Relaxed structures from a DFT study of gaseous TaF3Cl; name: chlorotrifluorotantalum

They can include metastable forms and fragments. An ion may have rearranged or come apart. Learned potentials proposed many of the starting structures.

The neutral form of TaF3Cl (1 Cl, 3 F and 1 Ta atoms, doublet), relaxed in ωB97X-D3(BJ):
5
pbc="F F F"
Ta 0.081 -0.014 0.018
F 0.449 -1.71 -0.674
F 0.832 1.697 -0.035
F 0.502 -0.394 1.8
Cl -1.863 0.422 -1.11

The cation of TaF3Cl (1 Cl, 3 F and 1 Ta atoms, charge +1, singlet), relaxed in ωB97X-D3(BJ):
5
pbc="F F F"
Ta 0.081 -0.012 0.009
F 0.855 -0.255 -1.606
F 0.337 -1.478 1.034
F 0.802 1.434 0.819
Cl -2.075 0.311 -0.256

The anion of TaF3Cl (1 Cl, 3 F and 1 Ta atoms, charge -1, singlet), relaxed in ωB97X-D3(BJ):
5
pbc="F F F"
Ta 0.057 -0.02 0.074
F -0.066 -1.883 -0.335
F 0.178 1.842 0.484
F 1.161 -0.424 1.577
Cl -1.33 0.484 -1.8
